Relaxed structures from a DFT study of a neutral Ge atom on Si's site in clean Si(001)-2×1, strained by −3.0% in its plane

They can include metastable forms and reference structures, such as a clean host or a free molecule. Learned potentials proposed many of the starting structures, and made any amorphous part.

A slab (GeH32Si223), relaxed in r2SCAN+rVV10 with the first 64 atoms held:
256
Lattice="14.9135 0 0 0 14.9135 0 0 0 32.5" pbc="T T F"
H 1.111 1.864 6
H 2.618 1.864 6
H 4.839 1.864 6
H 6.346 1.864 6
H 8.568 1.864 6
H 10.074 1.864 6
H 12.296 1.864 6
H 13.803 1.864 6
H 1.111 5.593 6
H 2.618 5.593 6
H 4.839 5.593 6
H 6.346 5.593 6
H 8.568 5.593 6
H 10.074 5.593 6
H 12.296 5.593 6
H 13.803 5.593 6
H 1.111 9.321 6
H 2.618 9.321 6
H 4.839 9.321 6
H 6.346 9.321 6
H 8.568 9.321 6
H 10.074 9.321 6
H 12.296 9.321 6
H 13.803 9.321 6
H 1.111 13.049 6
H 2.618 13.049 6
H 4.839 13.049 6
H 6.346 13.049 6
H 8.568 13.049 6
H 10.074 13.049 6
H 12.296 13.049 6
H 13.803 13.049 6
Si 0 1.864 6.993
Si 3.728 1.864 6.993
Si 7.457 1.864 6.993
Si 11.185 1.864 6.993
Si 0 5.593 6.993
Si 3.728 5.593 6.993
Si 7.457 5.593 6.993
Si 11.185 5.593 6.993
Si 0 9.321 6.993
Si 3.728 9.321 6.993
Si 7.457 9.321 6.993
Si 11.185 9.321 6.993
Si 0 13.049 6.993
Si 3.728 13.049 6.993
Si 7.457 13.049 6.993
Si 11.185 13.049 6.993
Si 0 0 8.38
Si 3.728 0 8.38
Si 7.457 0 8.38
Si 11.185 0 8.38
Si 0 3.728 8.38
Si 3.728 3.728 8.38
Si 7.457 3.728 8.38
Si 11.185 3.728 8.38
Si 0 7.457 8.38
Si 3.728 7.457 8.38
Si 7.457 7.457 8.38
Si 11.185 7.457 8.38
Si 0 11.185 8.38
Si 3.728 11.185 8.38
Si 7.457 11.185 8.38
Si 11.185 11.185 8.38
Si 1.864 0 9.764
Si 5.592 0 9.771
Si 9.321 0 9.764
Si 13.049 0 9.771
Si 1.864 3.728 9.764
Si 5.593 3.728 9.771
Si 9.321 3.728 9.764
Si 13.05 3.728 9.772
Si 1.864 7.457 9.764
Si 5.592 7.457 9.771
Si 9.321 7.457 9.764
Si 13.049 7.457 9.772
Si 1.864 11.185 9.764
Si 5.593 11.185 9.771
Si 9.321 11.185 9.764
Si 13.049 11.185 9.771
Si 1.864 1.864 11.149
Si 9.321 1.864 11.149
Si 1.864 5.593 11.149
Si 9.321 5.593 11.15
Si 1.864 9.321 11.149
Si 9.321 9.321 11.149
Si 1.864 13.049 11.15
Si 9.321 13.049 11.149
Si 5.593 1.864 11.163
Si 13.049 1.864 11.163
Si 5.593 5.593 11.163
Si 13.049 5.593 11.163
Si 5.593 9.321 11.163
Si 13.049 9.321 11.163
Si 5.593 13.049 11.163
Si 13.049 13.049 11.162
Si 0.008 1.864 12.545
Si 3.721 1.865 12.545
Si 7.465 1.864 12.545
Si 11.177 1.865 12.545
Si 0.008 5.592 12.545
Si 3.721 5.593 12.545
Si 7.465 5.592 12.545
Si 11.177 5.593 12.545
Si 0.008 9.32 12.545
Si 3.721 9.321 12.545
Si 7.465 9.32 12.545
Si 11.177 9.321 12.545
Si 0.007 13.049 12.544
Si 3.721 13.049 12.545
Si 7.464 13.049 12.545
Si 11.177 13.049 12.545
Si 0.018 -0.001 13.934
Si 3.72 0.001 13.934
Si 7.475 -0.001 13.935
Si 11.175 0 13.934
Si 0.009 3.728 13.934
Si 3.711 3.729 13.935
Si 7.466 3.728 13.934
Si 11.167 3.729 13.935
Si 0.018 7.456 13.935
Si 3.72 7.457 13.934
Si 7.475 7.456 13.935
Si 11.176 7.457 13.934
Si 0.009 11.185 13.933
Si 3.711 11.185 13.935
Si 7.466 11.185 13.934
Si 11.167 11.185 13.935
Si 1.87 -0.001 15.349
Si 5.598 0 15.298
Si 13.054 0 15.297
Si 1.859 3.729 15.35
Si 5.588 3.729 15.298
Si 13.044 3.729 15.297
Si 1.87 7.457 15.35
Si 5.598 7.457 15.298
Si 13.054 7.457 15.297
Si 1.859 11.186 15.349
Si 5.589 11.185 15.299
Si 13.045 11.185 15.296
Si 9.326 0 15.35
Si 9.315 3.728 15.351
Si 9.326 7.456 15.351
Si 9.315 11.185 15.351
Si 1.862 1.863 16.747
Si 5.593 1.864 16.678
Si 13.048 1.864 16.676
Si 1.864 5.593 16.75
Si 5.593 5.593 16.678
Si 13.048 5.593 16.677
Si 1.863 9.322 16.748
Si 5.594 9.32 16.678
Si 13.049 9.321 16.676
Si 1.867 13.049 16.749
Si 5.594 13.049 16.678
Si 9.321 13.049 16.75
Si 13.05 13.049 16.676
Si 9.32 1.864 16.75
Si 9.32 5.593 16.751
Si 9.32 9.321 16.751
Si 3.763 1.864 18.1
Si 7.42 1.863 18.104
Si 11.221 1.866 18.102
Si 14.876 1.863 18.101
Si 3.765 5.59 18.103
Si 7.42 5.595 18.105
Si 11.221 5.59 18.104
Si 14.876 5.596 18.102
Si 3.764 9.325 18.101
Si 7.42 9.317 18.106
Si 11.222 9.322 18.103
Si 14.877 9.32 18.101
Si 3.768 13.046 18.104
Si 11.223 13.046 18.101
Si 7.421 13.051 18.105
Si 14.879 13.053 18.1
Si 3.764 0 19.489
Si 7.376 0 19.498
Si 11.222 -0.001 19.485
Si 14.834 0.001 19.494
Si 3.805 3.725 19.493
Si 7.422 3.729 19.49
Si 11.264 3.727 19.498
Si 14.875 3.729 19.486
Si 3.76 7.459 19.486
Si 7.376 7.455 19.501
Si 11.217 7.457 19.489
Si 14.83 7.459 19.495
Si 3.814 11.184 19.498
Si 7.426 11.183 19.491
Si 11.268 11.185 19.496
Si 14.883 11.187 19.486
Si 1.843 0.002 20.77
Si 1.882 3.73 20.767
Si 9.342 3.727 20.774
Si 1.839 7.46 20.768
Si 9.299 7.453 20.777
Si 1.89 11.188 20.77
Si 9.348 11.181 20.773
Si 9.302 14.912 20.767
Si 5.56 0 20.99
Si 13.018 0.001 20.984
Si 5.62 3.721 20.983
Si 13.08 3.731 20.988
Si 5.555 7.461 20.987
Si 13.015 7.458 20.987
Si 5.63 11.182 20.992
Si 13.087 11.189 20.984
Si 1.864 1.867 22.137
Si 9.323 1.86 22.139
Si 1.849 5.594 22.135
Si 9.326 5.589 22.144
Si 1.868 9.323 22.138
Si 9.327 9.318 22.146
Si 9.324 13.048 22.137
Si 1.867 13.051 22.14
Si 5.594 1.863 22.418
Si 13.05 1.864 22.409
Si 5.55 5.589 22.394
Si 13.043 5.595 22.414
Si 5.599 9.319 22.422
Si 13.055 9.325 22.408
Si 5.595 13.048 22.415
Si 13.053 13.052 22.41
Si 0.092 1.746 23.698
Si 7.555 1.732 23.701
Si 3.633 1.983 23.7
Si 11.096 1.987 23.701
Si 3.614 5.469 23.7
Si 11.089 5.481 23.705
Si 0.084 5.713 23.701
Ge 7.508 5.701 23.743
Si 0.096 9.204 23.699
Si 7.559 9.21 23.711
Si 3.637 9.438 23.703
Si 11.106 9.451 23.703
Si 3.638 12.929 23.704
Si 11.096 12.938 23.698
Si 0.095 13.169 23.701
Si 7.554 13.168 23.7
Si 2.735 -0.001 24.446
Si 10.192 0.005 24.445
Si 0.988 3.73 24.446
Si 2.728 7.457 24.447
Si 0.995 11.186 24.448
Si 8.461 11.192 24.444
Si 8.467 3.698 24.472
Si 10.206 7.474 24.456
Si 0.535 0.002 25.236
Si 3.187 3.726 25.241
Si 10.672 3.728 25.246
Si 0.529 7.459 25.237
Si 3.194 11.183 25.24
Si 10.66 11.196 25.239
Si 7.994 14.907 25.243
Si 8.014 7.498 25.281

A slab (GeH32Si223), relaxed in r2SCAN+rVV10 with the first 64 atoms held:
256
Lattice="14.9135 0 0 0 14.9135 0 0 0 32.5" pbc="T T F"
H 1.111 1.864 6
H 2.618 1.864 6
H 4.839 1.864 6
H 6.346 1.864 6
H 8.568 1.864 6
H 10.074 1.864 6
H 12.296 1.864 6
H 13.803 1.864 6
H 1.111 5.593 6
H 2.618 5.593 6
H 4.839 5.593 6
H 6.346 5.593 6
H 8.568 5.593 6
H 10.074 5.593 6
H 12.296 5.593 6
H 13.803 5.593 6
H 1.111 9.321 6
H 2.618 9.321 6
H 4.839 9.321 6
H 6.346 9.321 6
H 8.568 9.321 6
H 10.074 9.321 6
H 12.296 9.321 6
H 13.803 9.321 6
H 1.111 13.049 6
H 2.618 13.049 6
H 4.839 13.049 6
H 6.346 13.049 6
H 8.568 13.049 6
H 10.074 13.049 6
H 12.296 13.049 6
H 13.803 13.049 6
Si 0 1.864 6.993
Si 3.728 1.864 6.993
Si 7.457 1.864 6.993
Si 11.185 1.864 6.993
Si 0 5.593 6.993
Si 3.728 5.593 6.993
Si 7.457 5.593 6.993
Si 11.185 5.593 6.993
Si 0 9.321 6.993
Si 3.728 9.321 6.993
Si 7.457 9.321 6.993
Si 11.185 9.321 6.993
Si 0 13.049 6.993
Si 3.728 13.049 6.993
Si 7.457 13.049 6.993
Si 11.185 13.049 6.993
Si 0 0 8.38
Si 3.728 0 8.38
Si 7.457 0 8.38
Si 11.185 0 8.38
Si 0 3.728 8.38
Si 3.728 3.728 8.38
Si 7.457 3.728 8.38
Si 11.185 3.728 8.38
Si 0 7.457 8.38
Si 3.728 7.457 8.38
Si 7.457 7.457 8.38
Si 11.185 7.457 8.38
Si 0 11.185 8.38
Si 3.728 11.185 8.38
Si 7.457 11.185 8.38
Si 11.185 11.185 8.38
Si 1.864 0 9.764
Si 5.593 0 9.771
Si 9.321 0 9.764
Si 13.05 0 9.771
Si 1.864 3.728 9.764
Si 5.592 3.729 9.771
Si 9.321 3.728 9.764
Si 13.049 3.728 9.771
Si 1.864 7.457 9.764
Si 5.593 7.457 9.771
Si 9.321 7.457 9.764
Si 13.05 7.457 9.771
Si 1.864 11.185 9.764
Si 5.592 11.185 9.771
Si 9.321 11.185 9.764
Si 13.049 11.185 9.771
Si 1.864 1.864 11.149
Si 9.321 1.864 11.149
Si 1.864 5.593 11.149
Si 9.321 5.593 11.149
Si 1.864 9.321 11.15
Si 9.321 9.321 11.15
Si 1.864 13.049 11.149
Si 9.321 13.049 11.149
Si 5.593 1.864 11.163
Si 13.049 1.864 11.163
Si 5.593 5.593 11.163
Si 13.049 5.593 11.163
Si 5.593 9.321 11.163
Si 13.049 9.321 11.163
Si 5.593 13.049 11.163
Si 13.049 13.049 11.162
Si 0.008 1.864 12.545
Si 3.721 1.864 12.545
Si 7.465 1.864 12.545
Si 11.177 1.865 12.545
Si 0.008 5.592 12.545
Si 3.72 5.593 12.545
Si 7.465 5.592 12.545
Si 11.177 5.593 12.545
Si 0.008 9.321 12.545
Si 3.721 9.321 12.545
Si 7.464 9.321 12.545
Si 11.177 9.321 12.545
Si 0.007 13.049 12.544
Si 3.721 13.05 12.545
Si 7.465 13.049 12.545
Si 11.178 13.05 12.545
Si 0.008 -0.001 13.933
Si 3.711 0.001 13.935
Si 7.466 0 13.934
Si 11.168 0 13.934
Si 0.018 3.728 13.935
Si 3.719 3.729 13.934
Si 7.475 3.728 13.935
Si 11.176 3.729 13.934
Si 0.009 7.456 13.934
Si 3.71 7.457 13.935
Si 7.466 7.456 13.934
Si 11.167 7.457 13.935
Si 0.017 11.185 13.934
Si 3.719 11.185 13.934
Si 7.474 11.185 13.935
Si 11.177 11.186 13.934
Si 1.858 -0.001 15.349
Si 5.588 0 15.298
Si 9.316 -0.001 15.349
Si 13.045 0.001 15.298
Si 5.597 3.728 15.298
Si 13.054 3.728 15.298
Si 5.588 7.457 15.298
Si 13.045 7.456 15.298
Si 1.869 11.186 15.349
Si 5.597 11.185 15.298
Si 9.327 11.186 15.349
Si 13.054 11.184 15.298
Si 1.87 3.729 15.35
Si 9.327 3.729 15.35
Si 1.859 7.457 15.35
Si 9.315 7.457 15.35
Si 1.863 1.863 16.748
Si 5.593 1.864 16.678
Si 9.322 1.863 16.748
Si 13.049 1.865 16.678
Si 5.593 5.593 16.677
Si 13.049 5.592 16.678
Si 1.863 9.322 16.748
Si 5.593 9.32 16.678
Si 9.322 9.322 16.748
Si 13.05 9.32 16.678
Si 1.865 13.049 16.749
Si 5.592 13.049 16.677
Si 9.32 13.049 16.749
Si 13.049 13.049 16.676
Si 1.865 5.593 16.751
Si 9.32 5.593 16.751
Si 3.763 1.86 18.101
Si 7.422 1.865 18.102
Si 11.221 1.862 18.104
Si 14.877 1.868 18.104
Si 3.766 5.595 18.104
Si 7.419 5.591 18.104
Si 11.221 5.594 18.103
Si 14.877 5.591 18.103
Si 3.763 9.32 18.102
Si 7.423 9.326 18.101
Si 11.222 9.317 18.103
Si 14.877 9.323 18.104
Si 7.419 13.048 18.103
Si 14.877 13.048 18.101
Si 3.766 13.051 18.104
Si 11.221 13.051 18.101
Si 3.81 0 19.498
Si 7.421 0 19.489
Si 11.265 -0.001 19.496
Si 14.879 0 19.487
Si 3.759 3.726 19.486
Si 7.378 3.727 19.495
Si 11.218 3.728 19.49
Si 14.833 3.73 19.498
Si 3.807 7.459 19.496
Si 7.426 7.46 19.486
Si 11.266 7.455 19.498
Si 14.881 7.456 19.489
Si 3.764 11.185 19.489
Si 7.375 11.186 19.498
Si 11.219 11.185 19.486
Si 14.833 11.187 19.495
Si 1.886 0 20.77
Si 1.841 3.731 20.774
Si 9.298 3.729 20.775
Si 1.887 7.454 20.775
Si 9.344 7.453 20.774
Si 1.842 11.186 20.77
Si 9.3 11.184 20.769
Si 9.343 14.912 20.77
Si 5.626 -0.001 20.991
Si 13.082 -0.001 20.985
Si 5.558 3.705 20.975
Si 13.015 3.729 20.988
Si 5.627 7.482 20.976
Si 13.083 7.456 20.988
Si 5.559 11.187 20.991
Si 13.016 11.187 20.985
Si 1.861 1.864 22.137
Si 9.32 1.862 22.14
Si 1.857 5.592 22.149
Si 9.328 5.591 22.148
Si 1.865 9.322 22.138
Si 9.323 9.32 22.138
Si 1.864 13.05 22.14
Si 9.321 13.047 22.139
Si 5.591 1.861 22.418
Si 13.048 1.862 22.409
Ge 5.592 5.593 22.433
Si 13.049 5.593 22.416
Si 5.594 9.326 22.418
Si 13.051 9.324 22.408
Si 5.592 13.05 22.415
Si 13.049 13.049 22.413
Si 11.092 1.75 23.697
Si 3.628 1.755 23.702
Si 0.089 1.976 23.698
Si 7.551 1.983 23.705
Si 0.085 5.467 23.71
Si 7.583 5.469 23.735
Si 3.602 5.719 23.736
Si 11.099 5.718 23.71
Si 3.632 9.205 23.703
Si 11.096 9.21 23.698
Si 0.093 9.436 23.696
Si 7.557 9.433 23.703
Si 0.092 12.925 23.702
Si 7.55 12.928 23.701
Si 3.635 13.173 23.703
Si 11.092 13.174 23.701
Si 2.733 11.19 24.446
Si 10.192 11.191 24.445
Si 0.992 14.908 24.447
Si 8.45 14.912 24.446
Si 2.715 3.728 24.467
Si 10.202 3.733 24.455
Si 0.983 7.453 24.455
Si 8.47 7.46 24.467
Si 3.191 0.006 25.238
Si 10.65 0.006 25.237
Si 0.512 3.716 25.244
Si 10.672 7.47 25.243
Si 0.533 11.179 25.238
Si 7.993 11.183 25.238
Si 8.007 3.715 25.257
Si 3.177 7.474 25.256

A slab (GeH32Si223), relaxed in r2SCAN+rVV10 with the first 64 atoms held:
256
Lattice="14.9135 0 0 0 14.9135 0 0 0 32.5" pbc="T T F"
H 1.111 1.864 6
H 2.618 1.864 6
H 4.839 1.864 6
H 6.346 1.864 6
H 8.568 1.864 6
H 10.074 1.864 6
H 12.296 1.864 6
H 13.803 1.864 6
H 1.111 5.593 6
H 2.618 5.593 6
H 4.839 5.593 6
H 6.346 5.593 6
H 8.568 5.593 6
H 10.074 5.593 6
H 12.296 5.593 6
H 13.803 5.593 6
H 1.111 9.321 6
H 2.618 9.321 6
H 4.839 9.321 6
H 6.346 9.321 6
H 8.568 9.321 6
H 10.074 9.321 6
H 12.296 9.321 6
H 13.803 9.321 6
H 1.111 13.049 6
H 2.618 13.049 6
H 4.839 13.049 6
H 6.346 13.049 6
H 8.568 13.049 6
H 10.074 13.049 6
H 12.296 13.049 6
H 13.803 13.049 6
Si 0 1.864 6.993
Si 3.728 1.864 6.993
Si 7.457 1.864 6.993
Si 11.185 1.864 6.993
Si 0 5.593 6.993
Si 3.728 5.593 6.993
Si 7.457 5.593 6.993
Si 11.185 5.593 6.993
Si 0 9.321 6.993
Si 3.728 9.321 6.993
Si 7.457 9.321 6.993
Si 11.185 9.321 6.993
Si 0 13.049 6.993
Si 3.728 13.049 6.993
Si 7.457 13.049 6.993
Si 11.185 13.049 6.993
Si 0 0 8.38
Si 3.728 0 8.38
Si 7.457 0 8.38
Si 11.185 0 8.38
Si 0 3.728 8.38
Si 3.728 3.728 8.38
Si 7.457 3.728 8.38
Si 11.185 3.728 8.38
Si 0 7.457 8.38
Si 3.728 7.457 8.38
Si 7.457 7.457 8.38
Si 11.185 7.457 8.38
Si 0 11.185 8.38
Si 3.728 11.185 8.38
Si 7.457 11.185 8.38
Si 11.185 11.185 8.38
Si 1.864 0 9.764
Si 5.592 0 9.771
Si 9.321 0 9.764
Si 13.049 0 9.771
Si 1.864 3.728 9.764
Si 5.593 3.728 9.771
Si 9.321 3.728 9.764
Si 13.05 3.728 9.771
Si 1.864 7.457 9.764
Si 5.592 7.457 9.771
Si 9.321 7.457 9.764
Si 13.049 7.457 9.771
Si 1.864 11.185 9.764
Si 5.593 11.185 9.771
Si 9.321 11.185 9.764
Si 13.05 11.185 9.771
Si 1.864 1.864 11.149
Si 9.321 1.864 11.149
Si 1.864 5.593 11.15
Si 9.321 5.593 11.15
Si 1.864 9.321 11.149
Si 9.321 9.321 11.149
Si 1.864 13.049 11.15
Si 9.321 13.049 11.15
Si 5.593 1.864 11.163
Si 13.049 1.864 11.163
Si 5.593 5.593 11.163
Si 13.049 5.593 11.163
Si 5.593 9.321 11.163
Si 13.049 9.321 11.163
Si 5.593 13.049 11.163
Si 13.049 13.049 11.162
Si 0.008 1.864 12.545
Si 3.72 1.865 12.545
Si 7.465 1.864 12.545
Si 11.177 1.865 12.545
Si 0.008 5.592 12.545
Si 3.721 5.593 12.545
Si 7.465 5.592 12.545
Si 11.178 5.593 12.545
Si 0.008 9.32 12.545
Si 3.72 9.321 12.545
Si 7.465 9.32 12.545
Si 11.177 9.321 12.545
Si 0.007 13.049 12.545
Si 3.721 13.049 12.545
Si 7.464 13.049 12.545
Si 11.178 13.049 12.545
Si 0.017 -0.001 13.934
Si 3.72 0.001 13.934
Si 7.474 0 13.935
Si 11.177 0 13.933
Si 0.009 3.728 13.934
Si 3.71 3.729 13.935
Si 7.466 3.728 13.934
Si 11.167 3.729 13.935
Si 0.018 7.456 13.935
Si 3.719 7.457 13.934
Si 7.475 7.456 13.935
Si 11.176 7.457 13.934
Si 0.008 11.185 13.933
Si 3.711 11.185 13.935
Si 7.466 11.185 13.934
Si 11.168 11.186 13.934
Si 1.87 -0.001 15.349
Si 5.597 0.001 15.298
Si 9.327 -0.001 15.349
Si 13.054 0.001 15.298
Si 5.588 3.728 15.298
Si 13.045 3.728 15.298
Si 5.597 7.457 15.298
Si 13.054 7.457 15.298
Si 1.858 11.186 15.349
Si 5.588 11.185 15.298
Si 9.316 11.186 15.349
Si 13.045 11.184 15.298
Si 1.859 3.729 15.35
Si 9.315 3.728 15.35
Si 1.87 7.457 15.35
Si 9.327 7.456 15.35
Si 1.863 1.863 16.748
Si 5.593 1.865 16.678
Si 9.322 1.863 16.748
Si 13.049 1.865 16.679
Si 5.593 5.593 16.677
Si 13.049 5.593 16.677
Si 1.863 9.322 16.748
Si 5.593 9.321 16.678
Si 9.322 9.322 16.748
Si 13.049 9.32 16.679
Si 1.865 13.049 16.749
Si 5.592 13.049 16.677
Si 9.32 13.049 16.749
Si 13.049 13.049 16.676
Si 1.865 5.593 16.75
Si 9.32 5.592 16.75
Si 3.763 1.865 18.102
Si 7.423 1.86 18.101
Si 11.221 1.866 18.104
Si 14.878 1.863 18.104
Si 3.766 5.591 18.104
Si 7.419 5.595 18.104
Si 11.222 5.59 18.103
Si 14.877 5.595 18.103
Si 3.762 9.325 18.101
Si 7.423 9.32 18.102
Si 11.221 9.322 18.104
Si 14.877 9.319 18.104
Si 3.766 13.047 18.104
Si 11.221 13.046 18.1
Si 7.419 13.052 18.103
Si 14.877 13.052 18.101
Si 3.764 0 19.489
Si 7.375 0 19.498
Si 14.833 -0.001 19.495
Si 3.807 3.727 19.495
Si 7.427 3.726 19.486
Si 11.266 3.729 19.498
Si 14.881 3.73 19.489
Si 3.758 7.46 19.486
Si 7.378 7.459 19.495
Si 11.218 7.454 19.49
Si 14.833 7.456 19.498
Si 3.81 11.186 19.498
Si 7.421 11.185 19.489
Si 11.265 11.185 19.496
Si 14.879 11.187 19.486
Si 11.22 14.911 19.486
Si 1.843 0.002 20.77
Si 1.887 3.734 20.775
Si 9.344 3.729 20.775
Si 1.841 7.457 20.774
Si 9.298 7.451 20.775
Si 1.886 11.188 20.77
Si 9.342 11.184 20.77
Si 9.3 14.91 20.769
Si 5.627 3.705 20.976
Si 13.083 3.729 20.988
Si 5.558 7.481 20.975
Si 13.015 7.455 20.988
Si 5.626 11.188 20.991
Si 13.082 11.187 20.985
Si 5.559 14.912 20.991
Si 13.016 14.911 20.985
Si 1.864 1.867 22.137
Si 9.324 1.86 22.136
Si 1.857 5.596 22.149
Si 1.861 9.324 22.138
Si 9.32 9.319 22.137
Si 9.32 13.047 22.141
Si 1.865 13.052 22.14
Si 9.327 5.589 22.151
Si 5.594 1.86 22.418
Si 13.051 1.861 22.408
Ge 5.593 5.593 22.433
Si 13.049 5.592 22.416
Si 5.591 9.326 22.418
Si 13.048 9.323 22.409
Si 5.593 13.05 22.416
Si 13.049 13.049 22.413
Si 0.093 1.747 23.696
Si 7.558 1.755 23.699
Si 3.632 1.981 23.702
Si 11.097 1.976 23.697
Si 3.603 5.467 23.737
Si 11.1 5.469 23.711
Si 0.086 5.715 23.71
Si 7.582 5.72 23.739
Si 0.088 9.207 23.698
Si 7.553 9.206 23.701
Si 3.628 9.432 23.701
Si 11.091 9.437 23.695
Si 3.636 12.926 23.704
Si 11.093 12.926 23.702
Si 0.093 13.171 23.702
Si 7.549 13.174 23.705
Si 0.992 11.188 24.448
Si 8.451 11.191 24.446
Si 2.734 14.909 24.445
Si 10.193 14.91 24.446
Si 0.984 3.729 24.455
Si 8.47 3.729 24.466
Si 2.716 7.458 24.466
Si 10.201 7.455 24.455
Si 0.534 0.004 25.237
Si 7.994 0.008 25.238
Si 10.672 3.716 25.243
Si 0.513 7.467 25.243
Si 3.191 11.179 25.239
Si 10.651 11.18 25.237
Si 3.178 3.711 25.257
Si 8.007 7.477 25.258
